Relaxed structures from a DFT study of the reaction H* + Br* → HBr(g) (recombinative desorption) at neighbouring atoms of two dimers in one row (Si-H and Ge-Br) on otherwise clean Si(001)-2×1

They can include metastable forms and reference structures, such as a clean host or a free molecule. Learned potentials proposed many of the starting structures, and made any amorphous part.

A slab (BrGeH33Si111), relaxed in r2SCAN+rVV10 with the first 64 atoms held:
146
Lattice="15.3748 0 0 0 15.3748 0 0 0 25" pbc="T T F"
H 1.922 0.789 6
H 5.766 0.789 6
H 9.609 0.789 6
H 13.453 0.789 6
H 1.922 3.055 6
H 5.766 3.055 6
H 9.609 3.055 6
H 13.453 3.055 6
H 1.922 4.633 6
H 5.766 4.633 6
H 9.609 4.633 6
H 13.453 4.633 6
H 1.922 6.899 6
H 5.766 6.899 6
H 9.609 6.899 6
H 13.453 6.899 6
H 1.922 8.476 6
H 5.766 8.476 6
H 9.609 8.476 6
H 13.453 8.476 6
H 1.922 10.742 6
H 5.766 10.742 6
H 9.609 10.742 6
H 13.453 10.742 6
H 1.922 12.32 6
H 5.766 12.32 6
H 9.609 12.32 6
H 13.453 12.32 6
H 1.922 14.586 6
H 5.766 14.586 6
H 9.609 14.586 6
H 13.453 14.586 6
Si 1.922 1.922 6.968
Si 5.766 1.922 6.968
Si 9.609 1.922 6.968
Si 13.453 1.922 6.968
Si 1.922 5.766 6.968
Si 5.766 5.766 6.968
Si 9.609 5.766 6.968
Si 13.453 5.766 6.968
Si 1.922 9.609 6.968
Si 5.766 9.609 6.968
Si 9.609 9.609 6.968
Si 13.453 9.609 6.968
Si 1.922 13.453 6.968
Si 5.766 13.453 6.968
Si 9.609 13.453 6.968
Si 13.453 13.453 6.968
Si 0 1.922 8.327
Si 3.844 1.922 8.327
Si 7.687 1.922 8.327
Si 11.531 1.922 8.327
Si 0 5.766 8.327
Si 3.844 5.766 8.327
Si 7.687 5.766 8.327
Si 11.531 5.766 8.327
Si 0 9.609 8.327
Si 3.844 9.609 8.327
Si 7.687 9.609 8.327
Si 11.531 9.609 8.327
Si 0 13.453 8.327
Si 3.844 13.453 8.327
Si 7.687 13.453 8.327
Si 11.531 13.453 8.327
Si 3.861 0.001 9.683
Si 11.546 0.001 9.686
Si 15.317 0.002 9.677
Si 3.901 3.841 9.677
Si 7.67 3.843 9.685
Si 11.586 3.845 9.688
Si 15.353 3.843 9.686
Si 3.861 7.686 9.681
Si 7.641 7.691 9.689
Si 11.557 7.688 9.682
Si 15.318 7.686 9.678
Si 3.903 11.533 9.679
Si 7.666 11.531 9.685
Si 11.58 11.529 9.689
Si 15.357 11.531 9.685
Si 7.629 15.373 9.686
Si 1.893 0 10.939
Si 1.95 3.843 10.938
Si 1.895 7.687 10.94
Si 1.951 11.532 10.941
Si 9.631 3.85 10.956
Si 9.602 7.701 10.953
Si 9.624 11.524 10.958
Si 9.583 15.372 10.953
Si 5.736 0 11.14
Si 13.431 0.01 11.129
Si 5.786 3.834 11.129
Si 13.476 3.844 11.145
Si 5.74 7.685 11.13
Si 13.437 7.678 11.134
Si 5.785 11.538 11.137
Si 13.476 11.529 11.137
Si 1.922 1.922 12.265
Si 9.604 1.923 12.281
Si 1.921 5.764 12.266
Si 9.637 5.78 12.268
Si 1.925 9.609 12.267
Si 9.61 9.612 12.294
Si 9.576 13.447 12.275
Si 1.925 13.455 12.269
Si 5.747 5.755 12.525
Si 5.744 9.608 12.531
Si 13.475 9.601 12.534
Si 13.476 13.464 12.526
Si 5.762 1.921 12.552
Si 13.453 1.92 12.553
Si 13.451 5.763 12.555
Si 5.76 13.46 12.551
Si 0.109 1.813 13.804
Si 7.784 1.805 13.818
Si 3.734 2.029 13.803
Si 11.426 2.025 13.813
Si 3.736 5.654 13.8
Si 11.418 5.694 13.798
Si 7.782 5.791 13.751
Si 0.108 5.87 13.801
Si 0.114 9.495 13.802
Si 7.77 9.56 13.756
Si 11.456 9.605 13.782
Si 3.735 9.721 13.806
Si 3.737 13.347 13.807
Si 11.447 13.425 13.761
Si 0.111 13.564 13.803
Si 7.789 13.568 13.789
Si 2.851 0 14.541
Si 10.49 0.025 14.543
Si 0.999 3.843 14.533
Si 8.711 3.808 14.536
Si 2.857 7.687 14.535
Si 0.991 11.529 14.531
Si 10.816 7.663 14.916
Ge 8.364 11.549 14.945
Si 8.426 7.677 15.003
Si 10.818 11.526 14.969
Si 10.922 3.856 15.234
Si 0.626 0.002 15.268
Si 3.221 3.843 15.267
Si 0.634 7.682 15.263
Si 3.212 11.534 15.267
Si 8.277 15.364 15.265
H 7.879 7.655 16.388
Br 7.482 11.499 17.114
